Relaxed structures: P-3m1 TiS2(0001) on C2/m MnPS3(001)

3 cells of TiS2(0001) on 1 of MnPS3(001), with [01-10] along [1-10]; the film is strained by +2.0% and +2.0% in the plane and −1.3% along its normal. The learned potential PET-MAD placed the film on the substrate, for up to three pairs of terminations. DFT then relaxed up to 6 Å on each side of the interface, with the rest of the substrate held and the rest of the film rigid, and the same atoms of each slab alone.

The strained slab of P-3m1 TiS2(0001) alone (24 S and 12 Ti atoms), relaxed in r2SCAN+rVV10:
36
Lattice="3.0137 -5.2192 0 6.0274 0 0 0 0 33.6" pbc="T T F"
S 7.026 -3.485 6.956
S 4.011 -1.743 6.955
S 0.997 -0.004 6.956
Ti 3.017 -3.496 8.335
Ti 6.029 -1.758 8.331
Ti 3.018 -0.018 8.338
S 5.017 -3.482 9.71
S 2.004 -1.743 9.71
S 5.017 -0.005 9.71
S 7.035 -3.486 12.598
S 4.021 -1.746 12.598
S 1.008 -0.006 12.598
Ti 3.017 -3.486 13.976
Ti 6.031 -1.746 13.976
Ti 3.017 -0.006 13.976
S 5.025 -3.486 15.353
S 2.011 -1.746 15.353
S 5.025 -0.006 15.353
S 7.035 -3.486 18.246
S 4.021 -1.746 18.246
S 1.008 -0.006 18.246
Ti 3.017 -3.486 19.624
Ti 6.031 -1.746 19.624
Ti 3.017 -0.006 19.624
S 5.025 -3.486 21.002
S 2.011 -1.746 21.002
S 5.025 -0.006 21.002
S 4.021 -5.217 23.891
S 7.034 -3.477 23.891
S 4.021 -1.737 23.891
Ti 3.014 -3.486 25.267
Ti 6.027 -1.746 25.267
Ti 3.014 -0.007 25.267
S 8.037 -5.217 26.645
S 5.024 -3.478 26.645
S 2.01 -1.738 26.645
